Relaxed structures from a DFT study of Ti(N(CH3)2)N adsorbed on N/Ti-terminated TiN(100)

They can include metastable forms and reference structures, such as a clean host or a free molecule. Learned potentials proposed many of the starting structures, and made any amorphous part.

A slab (C2H6N50Ti49, net moment 0.5 μB), relaxed in rev-vdW-DF2 with the first 48 atoms held:
107
Lattice="10.7848 0 0 -4.148 9.9552 0 0 0 25" pbc="T T F"
N 0.01 0 6
Ti 2.084 0.415 6
N 4.158 0.83 6
Ti 6.232 1.244 6
N 8.306 1.659 6
Ti -0.405 2.074 6
N 1.669 2.489 6
Ti 3.743 2.904 6
N 5.817 3.318 6
Ti 7.891 3.733 6
N -0.82 4.148 6
Ti 1.254 4.563 6
N 3.328 4.978 6
Ti 5.402 5.392 6
N 7.476 5.807 6
Ti -1.234 6.222 6
N 0.84 6.637 6
Ti 2.914 7.052 6
N 4.988 7.466 6
Ti 7.062 7.881 6
N -1.649 8.296 6
Ti 0.425 8.711 6
N 2.499 9.126 6
Ti 4.573 9.54 6
Ti 0.01 0 8.115
N 2.084 0.415 8.115
Ti 4.158 0.83 8.115
N 6.232 1.244 8.115
Ti 8.306 1.659 8.115
N -0.405 2.074 8.115
Ti 1.669 2.489 8.115
N 3.743 2.904 8.115
Ti 5.817 3.318 8.115
N 7.891 3.733 8.115
Ti -0.82 4.148 8.115
N 1.254 4.563 8.115
Ti 3.328 4.978 8.115
N 5.402 5.392 8.115
Ti 7.476 5.807 8.115
N -1.234 6.222 8.115
Ti 0.84 6.637 8.115
N 2.914 7.052 8.115
Ti 4.988 7.466 8.115
N 7.062 7.881 8.115
Ti -1.649 8.296 8.115
N 0.425 8.711 8.115
Ti 2.499 9.126 8.115
N 4.573 9.54 8.115
N 0.008 -0.001 10.238
Ti 2.079 0.449 10.215
N 4.156 0.834 10.24
Ti 6.224 1.246 10.211
N 8.309 1.66 10.24
Ti -0.378 2.091 10.214
Ti 3.708 2.921 10.234
N 5.813 3.317 10.24
Ti 7.9 3.738 10.215
N 3.332 4.976 10.245
Ti 5.378 5.386 10.233
N 7.473 5.807 10.237
Ti -1.221 6.209 10.214
Ti 2.91 7.028 10.23
N 4.988 7.467 10.237
Ti 7.064 7.878 10.211
N -1.652 8.3 10.237
Ti 0.425 8.703 10.214
N 2.497 9.123 10.237
Ti 4.568 9.539 10.212
N 1.669 2.489 10.275
N -0.812 4.149 10.259
Ti 1.277 4.543 10.328
N 0.84 6.627 10.255
Ti 4.171 0.819 12.227
Ti 8.298 1.641 12.226
Ti 5.845 3.305 12.227
Ti 7.47 5.821 12.228
Ti 4.995 7.488 12.228
Ti -1.667 8.292 12.224
Ti 2.506 9.136 12.225
Ti 6.632 9.946 12.227
N -0.436 2.052 12.328
N 3.774 2.884 12.329
Ti -0.894 4.144 12.274
Ti 3.417 5.002 12.35
Ti 0.805 6.713 12.26
N 2.084 0.387 12.365
N 6.231 1.243 12.38
N 7.891 3.731 12.389
N 5.43 5.401 12.378
N -1.249 6.234 12.371
N 2.918 7.072 12.361
N 7.06 7.884 12.379
N 0.42 8.716 12.389
N 4.57 9.541 12.383
Ti 1.668 2.401 12.547
N 1.271 4.574 12.458
N 1.56 2.702 14.432
Ti 1.474 4.427 14.408
N 3.413 5.006 14.66
H 4.233 3.069 14.821
H 2.829 7.034 14.931
H 5.433 4.411 14.982
H 4.592 6.765 14.96
C 4.4 4.077 15.22
C 3.611 6.329 15.256
H 4.323 4.026 16.323
H 3.612 6.276 16.362

A slab (C2H6N50Ti49, net moment 0.5 μB), relaxed in rev-vdW-DF2 with the first 48 atoms held:
107
Lattice="10.7848 0 0 -4.148 9.9552 0 0 0 25" pbc="T T F"
N 0.01 0 6
Ti 2.084 0.415 6
N 4.158 0.83 6
Ti 6.232 1.244 6
N 8.306 1.659 6
Ti -0.405 2.074 6
N 1.669 2.489 6
Ti 3.743 2.904 6
N 5.817 3.318 6
Ti 7.891 3.733 6
N -0.82 4.148 6
Ti 1.254 4.563 6
N 3.328 4.978 6
Ti 5.402 5.392 6
N 7.476 5.807 6
Ti -1.234 6.222 6
N 0.84 6.637 6
Ti 2.914 7.052 6
N 4.988 7.466 6
Ti 7.062 7.881 6
N -1.649 8.296 6
Ti 0.425 8.711 6
N 2.499 9.126 6
Ti 4.573 9.54 6
Ti 0.01 0 8.115
N 2.084 0.415 8.115
Ti 4.158 0.83 8.115
N 6.232 1.244 8.115
Ti 8.306 1.659 8.115
N -0.405 2.074 8.115
Ti 1.669 2.489 8.115
N 3.743 2.904 8.115
Ti 5.817 3.318 8.115
N 7.891 3.733 8.115
Ti -0.82 4.148 8.115
N 1.254 4.563 8.115
Ti 3.328 4.978 8.115
N 5.402 5.392 8.115
Ti 7.476 5.807 8.115
N -1.234 6.222 8.115
Ti 0.84 6.637 8.115
N 2.914 7.052 8.115
Ti 4.988 7.466 8.115
N 7.062 7.881 8.115
Ti -1.649 8.296 8.115
N 0.425 8.711 8.115
Ti 2.499 9.126 8.115
N 4.573 9.54 8.115
N 0.009 0 10.241
Ti 2.078 0.458 10.214
N 4.155 0.834 10.249
Ti 6.217 1.271 10.227
N 8.314 1.662 10.244
Ti -0.367 2.083 10.219
Ti 7.87 3.725 10.232
N -0.819 4.146 10.242
Ti 1.278 4.524 10.222
N 3.327 4.98 10.236
Ti 5.392 5.363 10.243
N 7.474 5.805 10.24
Ti -1.232 6.213 10.208
N 0.836 6.63 10.24
Ti 2.912 7.043 10.216
N 4.987 7.465 10.241
Ti 7.06 7.88 10.212
N -1.653 8.3 10.239
Ti 0.422 8.72 10.216
N 2.498 9.131 10.235
Ti 4.568 9.547 10.212
N 1.674 2.49 10.264
Ti 3.727 2.912 10.294
N 5.81 3.317 10.254
Ti 8.315 1.641 12.231
Ti -0.824 4.157 12.231
Ti 7.477 5.823 12.233
Ti 0.811 6.66 12.228
Ti 5 7.485 12.231
Ti -1.667 8.276 12.223
Ti 2.51 9.124 12.222
Ti -4.142 9.944 12.231
N 2.075 0.384 12.333
Ti 4.161 0.742 12.253
N 1.227 4.591 12.337
Ti 3.286 5.09 12.277
N 6.237 1.229 12.355
N -0.419 2.068 12.381
N 3.75 2.926 12.387
Ti 5.921 3.319 12.359
N 7.914 3.736 12.395
N 5.411 5.414 12.378
N -1.236 6.224 12.377
N 2.904 7.075 12.392
N 7.06 7.882 12.383
N 0.416 8.71 12.389
N 4.572 9.542 12.383
Ti 1.621 2.457 12.697
Ti 3.734 3.204 14.297
N 2.078 2.499 14.467
N 5.773 3.145 14.675
H 6.626 1.233 14.833
H 7.792 2.574 15.086
H 4.835 5.012 15.109
H 6.585 5.103 15.101
C 6.748 2.236 15.264
C 5.754 4.422 15.383
H 6.614 2.16 16.36
H 5.774 4.29 16.482

A slab (C2H6N50Ti49, net moment 0.5 μB), relaxed in rev-vdW-DF2 with the first 48 atoms held:
107
Lattice="10.7848 0 0 -4.148 9.9552 0 0 0 25" pbc="T T F"
N 0.01 0 6
Ti 2.084 0.415 6
N 4.158 0.83 6
Ti 6.232 1.244 6
N 8.306 1.659 6
Ti -0.405 2.074 6
N 1.669 2.489 6
Ti 3.743 2.904 6
N 5.817 3.318 6
Ti 7.891 3.733 6
N -0.82 4.148 6
Ti 1.254 4.563 6
N 3.328 4.978 6
Ti 5.402 5.392 6
N 7.476 5.807 6
Ti -1.234 6.222 6
N 0.84 6.637 6
Ti 2.914 7.052 6
N 4.988 7.466 6
Ti 7.062 7.881 6
N -1.649 8.296 6
Ti 0.425 8.711 6
N 2.499 9.126 6
Ti 4.573 9.54 6
Ti 0.01 0 8.115
N 2.084 0.415 8.115
Ti 4.158 0.83 8.115
N 6.232 1.244 8.115
Ti 8.306 1.659 8.115
N -0.405 2.074 8.115
Ti 1.669 2.489 8.115
N 3.743 2.904 8.115
Ti 5.817 3.318 8.115
N 7.891 3.733 8.115
Ti -0.82 4.148 8.115
N 1.254 4.563 8.115
Ti 3.328 4.978 8.115
N 5.402 5.392 8.115
Ti 7.476 5.807 8.115
N -1.234 6.222 8.115
Ti 0.84 6.637 8.115
N 2.914 7.052 8.115
Ti 4.988 7.466 8.115
N 7.062 7.881 8.115
Ti -1.649 8.296 8.115
N 0.425 8.711 8.115
Ti 2.499 9.126 8.115
N 4.573 9.54 8.115
N 0.011 0 10.241
Ti 2.091 0.411 10.211
N 4.158 0.825 10.238
Ti 6.232 1.232 10.213
N 8.309 1.658 10.241
Ti -0.402 2.079 10.212
N 1.669 2.49 10.237
Ti 3.743 2.907 10.22
N 5.82 3.327 10.24
Ti 7.891 3.747 10.209
N -0.82 4.15 10.235
Ti 1.253 4.587 10.229
N 3.327 4.98 10.25
Ti 5.386 5.437 10.216
N 7.476 5.811 10.241
Ti -1.215 6.227 10.233
Ti 7.022 7.871 10.22
N -1.655 8.295 10.248
Ti 0.452 8.689 10.241
N 2.501 9.127 10.235
Ti 4.57 9.496 10.221
N 0.847 6.639 10.254
Ti 2.926 7.065 10.293
N 4.983 7.465 10.264
Ti 0.006 0.007 12.231
Ti 4.143 0.845 12.23
Ti 8.326 1.689 12.226
Ti 1.658 2.477 12.224
Ti 5.837 3.31 12.225
Ti -0.827 4.132 12.23
Ti 7.49 5.801 12.231
Ti -1.649 8.318 12.234
Ti 3.354 4.89 12.254
N 5.418 5.37 12.332
Ti 2.494 9.244 12.275
N 4.591 9.578 12.337
N 2.084 0.414 12.381
N 6.236 1.269 12.391
N -0.403 2.073 12.382
N 3.746 2.902 12.392
N 7.891 3.736 12.378
N 1.256 4.543 12.356
N -1.257 6.221 12.399
Ti 0.744 6.592 12.358
N 2.898 7.066 12.387
N 7.075 7.889 12.379
N 0.41 8.726 12.376
Ti 5.042 7.454 12.699
Ti 2.802 7.328 14.296
N 4.603 7.321 14.468
N 0.94 6.5 14.676
H 0.858 4.407 14.838
H -0.722 5.224 15.089
H -0.561 8.001 15.083
H 1.094 8.585 15.106
C 0.374 5.295 15.266
C 0.464 7.691 15.376
H 0.524 5.275 16.363
H 0.486 7.565 16.475

A slab (C2H6N50Ti49, net moment 0.6 μB), relaxed in rev-vdW-DF2 with the first 48 atoms held:
107
Lattice="10.7848 0 0 -4.148 9.9552 0 0 0 25" pbc="T T F"
N 0.01 0 6
Ti 2.084 0.415 6
N 4.158 0.83 6
Ti 6.232 1.244 6
N 8.306 1.659 6
Ti -0.405 2.074 6
N 1.669 2.489 6
Ti 3.743 2.904 6
N 5.817 3.318 6
Ti 7.891 3.733 6
N -0.82 4.148 6
Ti 1.254 4.563 6
N 3.328 4.978 6
Ti 5.402 5.392 6
N 7.476 5.807 6
Ti -1.234 6.222 6
N 0.84 6.637 6
Ti 2.914 7.052 6
N 4.988 7.466 6
Ti 7.062 7.881 6
N -1.649 8.296 6
Ti 0.425 8.711 6
N 2.499 9.126 6
Ti 4.573 9.54 6
Ti 0.01 0 8.115
N 2.084 0.415 8.115
Ti 4.158 0.83 8.115
N 6.232 1.244 8.115
Ti 8.306 1.659 8.115
N -0.405 2.074 8.115
Ti 1.669 2.489 8.115
N 3.743 2.904 8.115
Ti 5.817 3.318 8.115
N 7.891 3.733 8.115
Ti -0.82 4.148 8.115
N 1.254 4.563 8.115
Ti 3.328 4.978 8.115
N 5.402 5.392 8.115
Ti 7.476 5.807 8.115
N -1.234 6.222 8.115
Ti 0.84 6.637 8.115
N 2.914 7.052 8.115
Ti 4.988 7.466 8.115
N 7.062 7.881 8.115
Ti -1.649 8.296 8.115
N 0.425 8.711 8.115
Ti 2.499 9.126 8.115
N 4.573 9.54 8.115
Ti 2.084 0.425 10.211
N 4.156 0.829 10.237
Ti 6.23 1.247 10.219
Ti -0.417 2.107 10.23
N 1.667 2.49 10.235
Ti 3.746 2.9 10.217
N -0.82 4.151 10.243
Ti 1.222 4.55 10.232
N 3.329 4.978 10.242
Ti 5.442 5.393 10.215
Ti -1.263 6.189 10.23
N 0.835 6.636 10.24
Ti 2.922 7.056 10.21
N 4.989 7.464 10.238
Ti 7.063 7.842 10.215
N -1.649 8.294 10.241
Ti 0.428 8.714 10.214
N 2.498 9.125 10.234
Ti 4.568 9.541 10.216
N -4.137 9.954 10.241
N 8.304 1.667 10.255
N 5.823 3.321 10.26
Ti 7.907 3.763 10.329
N 7.476 5.807 10.277
Ti 0.021 -0.001 12.221
Ti 4.157 0.814 12.232
Ti 1.687 2.473 12.229
Ti 3.313 4.986 12.224
Ti 0.855 6.66 12.226
Ti 4.968 7.473 12.229
Ti -1.641 8.308 12.226
Ti 2.486 9.118 12.23
Ti 8.3 1.574 12.259
Ti 5.745 3.292 12.274
Ti -0.732 4.158 12.35
N 5.367 5.397 12.328
N -1.214 6.255 12.327
N 2.081 0.412 12.382
N 6.222 1.226 12.372
N -0.396 2.056 12.358
N 3.743 2.899 12.389
N 1.282 4.568 12.376
N 2.912 7.05 12.379
N 7.055 7.91 12.364
N 0.421 8.709 12.384
N 4.57 9.534 12.391
N 7.907 3.727 12.461
Ti 7.441 5.886 12.549
Ti 8.043 3.946 14.41
N 7.465 5.573 14.434
N -0.725 4.156 14.655
H -0.723 6.259 14.825
H -0.479 2.061 14.931
H 1.046 2.99 14.938
H 0.908 5.49 14.962
C -0.025 3.013 15.246
C -0.171 5.394 15.213
H -0.247 5.405 16.317
H -0.03 3.067 16.352
